Relaxed point defects in CoNi3Si8 (Pm-3m)

Each is one defect in a periodic cell, named by the atoms that it adds and removes. Nearby atoms may have rearranged, and its site needn't be the most stable one. Unless it was free, the lattice is the bulk crystal's, which may come from another functional.

Ti in place of one Co atom (Co3Ni12Si32Ti), relaxed in r2SCAN:
48
Lattice="5.3511 -5.3511 -5.3511 5.3511 5.3511 -5.3511 5.3511 5.3511 5.3511" pbc="T T T"
Ni 7.98 0 -7.98
Si 6.664 -1.325 -6.664
Si 6.664 1.325 -6.664
Si 9.39 1.313 -6.676
Co 5.351 0 -5.351
Ni 8.073 2.629 -5.351
Si 4.038 -1.325 -4.038
Si 6.664 -1.325 -4.038
Si 4.038 1.325 -4.038
Si 6.664 1.325 -4.038
Si 9.39 1.313 -4.026
Si 9.377 4.038 -4.038
Si 12.027 4.038 -4.038
Si 3.927 -3.927 -3.927
Si 3.927 3.927 -3.927
Si 6.775 3.927 -3.927
Ni 2.722 0 -2.722
Ni 7.98 0 -2.722
Ni 10.702 2.722 -2.722
Ni 5.351 -2.629 -2.629
Ni 5.351 2.629 -2.629
Ni 8.073 5.351 -2.629
Si 1.424 -1.424 -1.424
Si 1.424 1.424 -1.424
Si 9.278 1.424 -1.424
Si 4.026 -1.313 -1.313
Si 6.676 -1.313 -1.313
Si 4.026 1.313 -1.313
Si 6.676 1.313 -1.313
Si 4.038 4.038 -1.325
Si 6.664 4.038 -1.325
Si 9.39 4.026 -1.313
Si 6.664 6.664 -1.325
Si 9.39 6.676 -1.313
Ti 0 0 0
Co 5.351 0 0
Ni 2.722 2.722 0
Ni 7.98 2.722 0
Co 5.351 5.351 0
Ni 7.98 7.98 0
Si 4.026 1.313 1.313
Si 6.676 1.313 1.313
Si 4.038 4.038 1.325
Si 6.664 4.038 1.325
Si 6.664 6.664 1.325
Si 1.424 1.424 1.424
Ni 5.351 2.629 2.629
Si 3.927 3.927 3.927
